Relaxed surfaces of Ni3Ti2Li4O9 (C2/m)

Miller indices refer to the conventional cell with roughly a = 5.1 Å, b = 8.8 Å, c = 7.2 Å, beta = 90.3°. A slab's termination, or an adsorbate's site, needn't be the most stable one. Unless it was free, the lattice is the bulk crystal's, which may come from another functional.

A (101) slab (24 Li, 18 Ni, 54 O and 12 Ti atoms, net moment 36 μB), relaxed in r2SCAN:
108
Lattice="8.6909 0 0 0 8.8816 0 0 0 24.9941" pbc="T T F"
Li 7.382 1.38 7.336
O 2.974 3.05 7.318
O 8.669 3.047 7.33
O 5.8 3.178 7.331
O 5.8 5.703 7.331
O 2.974 5.832 7.318
O 8.669 5.834 7.33
Li 7.382 7.502 7.336
O 0.179 0 7.356
Ni 1.488 1.503 7.384
Li 4.427 1.499 7.362
Ni 1.488 7.378 7.384
Li 4.427 7.382 7.362
O 2.891 0 7.477
O 5.872 0 7.498
Ni 1.487 4.441 7.454
Ti 4.261 4.441 7.604
Ti 7.223 4.441 7.563
Ti 5.877 0 9.281
Ni 0.034 0 9.394
Ti 2.947 0 9.356
O 4.352 1.308 9.428
O 1.51 1.436 9.413
O 7.227 1.44 9.44
Ni 0.023 2.912 9.418
O 4.318 4.441 9.419
O 7.259 4.441 9.387
Ni 0.023 5.969 9.418
O 1.51 7.445 9.413
O 7.227 7.441 9.44
O 4.352 7.573 9.428
Li 2.862 2.93 9.475
Li 5.738 2.863 9.459
O 1.366 4.441 9.487
Li 2.862 5.951 9.475
Li 5.738 6.018 9.459
O 5.855 0 11.447
O 2.889 0 11.517
O 8.637 0 11.541
Li 1.467 1.52 11.459
Li 4.369 1.456 11.451
Ni 7.208 1.515 11.47
O 0.015 3.017 11.46
O 5.71 3.024 11.467
O 2.867 3.145 11.483
Ni 7.209 4.441 11.511
O 2.867 5.737 11.483
O 0.015 5.865 11.46
O 5.71 5.858 11.467
Li 1.467 7.362 11.459
Li 4.369 7.426 11.451
Ni 7.208 7.366 11.47
Ti 1.38 4.441 11.594
Ti 4.314 4.441 11.565
Ti 2.89 0 13.4
Ti 8.646 0 13.429
Ni 5.751 0 13.483
O 1.402 1.296 13.512
O 4.255 1.424 13.534
O 7.25 1.417 13.527
Li 2.802 2.921 13.535
Ni 5.752 2.925 13.524
Li 8.592 2.985 13.543
O 1.38 4.441 13.477
O 4.323 4.441 13.453
O 7.105 4.441 13.547
Li 8.592 5.897 13.543
Li 2.802 5.96 13.535
Ni 5.752 5.956 13.524
O 4.255 7.458 13.534
O 7.25 7.465 13.527
O 1.402 7.586 13.512
O 2.903 0 15.507
Li 1.408 1.51 15.519
Li 7.223 1.578 15.535
Li 7.223 7.304 15.535
Li 1.408 7.371 15.519
O 5.701 0 15.607
O 8.642 0 15.575
Ni 4.246 1.529 15.576
O 2.759 3.004 15.581
O 5.734 3.001 15.554
O 8.608 3.132 15.566
Ti 1.323 4.441 15.638
Ni 4.235 4.441 15.6
O 8.608 5.749 15.566
O 2.759 5.877 15.581
O 5.734 5.881 15.554
Ni 4.246 7.353 15.576
Ti 7.083 4.441 15.713
Ti 0.008 0 17.39
Ti 5.737 0 17.431
Ni 2.783 0 17.54
O 1.378 4.441 17.517
O 7.088 4.441 17.496
Ni 2.782 2.937 17.61
Li 8.534 2.941 17.632
O 4.091 4.441 17.638
Ni 2.782 5.944 17.61
Li 8.534 5.94 17.632
O 7.16 1.263 17.663
O 1.296 1.391 17.676
O 4.291 1.394 17.664
Li 5.579 3.061 17.658
Li 5.579 5.82 17.658
O 1.296 7.49 17.676
O 4.291 7.488 17.664
O 7.16 7.619 17.663

A (13-2) slab (20 Li, 15 Ni, 45 O and 10 Ti atoms, net moment 30 μB), relaxed in r2SCAN:
90
Lattice="8.6562 0 0 0.1869 8.7301 0 0 0 23.2382" pbc="T T F"
O 7.19 1.611 7.316
O 7.25 4.331 7.424
O 4.432 4.357 7.415
Li 5.894 5.854 7.442
O 4.32 7.107 7.36
Li 2.966 8.691 7.408
Li 5.905 8.695 7.426
Ni 8.635 0.055 7.486
O 1.379 1.425 7.476
Ni 0.097 2.926 7.513
Li 2.879 2.852 7.468
O 1.561 4.418 7.453
Ni 8.744 5.795 7.495
O 1.597 7.153 7.462
O 4.479 1.557 7.63
Ti 5.922 2.978 7.627
Ti 3.128 5.807 7.627
O 7.378 7.311 7.57
O 5.827 2.865 9.443
O 5.813 0.015 9.539
Ti 4.344 1.39 9.507
Ni 1.482 1.453 9.5
Ni 1.568 4.374 9.529
O 3.065 5.805 9.498
O 0.155 5.924 9.509
Li 4.541 7.273 9.549
Ti 7.36 7.349 9.477
O 8.818 8.701 9.527
O 2.985 0.035 9.554
Li 7.294 1.479 9.63
O 3.031 2.844 9.582
O 0.098 2.957 9.605
Li 4.505 4.369 9.617
Li 7.378 4.428 9.565
Ni 1.64 7.309 9.555
O 6.034 5.927 9.678
O 4.441 1.472 11.546
O 7.358 7.219 11.513
Li 0.074 0.015 11.61
Ni 2.975 0.037 11.619
Li 5.877 0.059 11.628
O 1.543 1.582 11.572
Li 5.914 2.924 11.63
Ti 0.114 2.956 11.601
Ni 3.063 2.966 11.618
O 1.573 4.359 11.592
O 4.564 4.445 11.647
O 7.397 4.402 11.619
Ni 3.075 5.838 11.62
Ti 6.024 5.848 11.637
Li 0.224 5.879 11.609
O 7.436 1.585 11.725
O 4.594 7.222 11.666
O 1.696 7.331 11.692
O 0.103 2.876 13.56
Li 1.632 4.435 13.621
O 6.039 5.847 13.634
Li 7.499 7.325 13.609
O 2.966 0.039 13.684
O 0.137 0.059 13.7
O 5.976 0.102 13.712
Li 1.597 1.531 13.689
Ni 4.498 1.495 13.683
O 5.982 2.879 13.729
O 3.072 2.999 13.74
Ni 4.569 4.429 13.709
Li 7.416 4.376 13.673
O 3.106 5.96 13.656
Ti 1.794 7.414 13.731
Ni 4.655 7.35 13.738
Ti 7.433 1.455 13.762
O 0.31 5.939 13.795
Ti 3.01 2.997 15.611
Ti 0.215 5.825 15.611
O 1.659 7.247 15.608
O 7.416 1.493 15.668
Ni 6.05 3.009 15.743
Ni 6.041 5.878 15.726
Ni 5.972 0.019 15.753
Li 0.232 0.109 15.812
Li 3.171 0.113 15.831
O 4.541 1.651 15.777
Li 0.243 2.949 15.796
O 1.705 4.447 15.823
O 4.576 4.386 15.785
O 7.544 4.473 15.814
Li 3.258 5.952 15.77
O 4.758 7.378 15.763
O 1.817 1.697 15.878
O 7.604 7.193 15.922

A (13-1) slab (20 Li, 15 Ni, 45 O and 10 Ti atoms, net moment 30 μB), relaxed in r2SCAN with the first 35 atoms held:
90
Lattice="8.5766 0 0 -4.3077 7.5955 0 0 0 26.971" pbc="T T F"
Ni 5.705 5.042 11.333
Ni 0 0 11.363
Ni -1.436 2.554 11.394
O 0.497 1.969 11.696
O -0.939 4.57 11.792
O -2.345 6.97 11.814
Li 2.39 1.426 12.18
Li 0.954 3.939 12.154
Ti -0.462 6.46 12.182
O 4.288 0.758 12.416
O 1.417 5.929 12.564
O 2.852 3.504 12.713
Li 4.751 2.836 12.949
Ti 3.295 5.398 12.947
Li 6.187 0.323 12.975
O 5.178 4.888 13.315
O 3.772 7.288 13.336
O 6.644 2.294 13.432
Ni 0 1.709 13.734
Ni -1.436 4.263 13.765
Ni -2.872 6.817 13.796
O -0.939 6.232 14.098
O 1.933 1.237 14.194
O 0.527 3.638 14.216
Li 3.826 0.607 14.555
Ti 2.409 3.127 14.583
Li 0.954 5.689 14.582
O 2.852 5.021 14.817
O 4.288 2.596 14.966
O 5.724 0.172 15.115
Ti 6.167 2.065 15.349
Li 4.751 4.586 15.377
Li 3.315 7.099 15.35
O -0.527 1.555 15.716
O -1.933 3.956 15.738
Li -0.21 3.331 7.529
O 0.367 5.069 7.682
O 1.521 2.64 7.972
Li 3.411 2.197 8.214
Li 0.633 6.9 8.234
O 3.848 4.038 8.381
Ti 1.948 4.579 8.381
O 5.165 1.337 8.629
O 2.467 6.432 8.595
Ni 7.091 0.757 8.984
Ni 5.659 3.386 8.984
Ni 4.318 5.876 9.039
O -0.926 2.701 9.26
O 0.494 0.304 9.388
O -2.447 5.261 9.371
Li -0.575 4.852 9.638
Ti 0.991 2.124 9.691
Li -1.991 7.114 9.852
O 2.855 1.661 10.147
O 1.443 4.122 10.094
O -0.031 6.829 10.28
Ti 4.701 1.13 10.505
Li 1.889 6.21 10.621
Li 3.305 3.642 10.704
O 6.622 0.639 10.918
O 5.204 3.006 10.922
O 3.758 5.626 11.044
O -3.385 6.547 15.921
Ni -1.441 5.996 16.144
Ni 1.433 0.907 16.174
Ni 0.003 3.493 16.185
O 1.94 2.886 16.508
O 0.49 5.524 16.574
O 3.374 0.328 16.658
Li 2.369 4.948 16.767
Li 3.841 2.298 16.944
Ti 1.027 7.431 17.08
O 5.739 1.721 17.207
O 4.233 4.36 17.476
O 2.839 6.89 17.462
Li 7.656 1.369 17.698
Li 6.298 3.677 17.674
Ti 4.815 6.367 17.949
O 0.965 0.612 18.23
O -0.466 3.235 18.161
O -1.972 5.808 18.172
Ni 1.346 2.607 18.482
Ni -0.068 5.141 18.49
Ni 2.98 0.233 18.62
O 0.471 7.061 18.868
O 1.788 4.534 18.999
O 3.257 2.188 19.112
Ti 3.503 4.037 19.101
Li 2.242 6.446 19.334
O 4.164 5.714 19.64
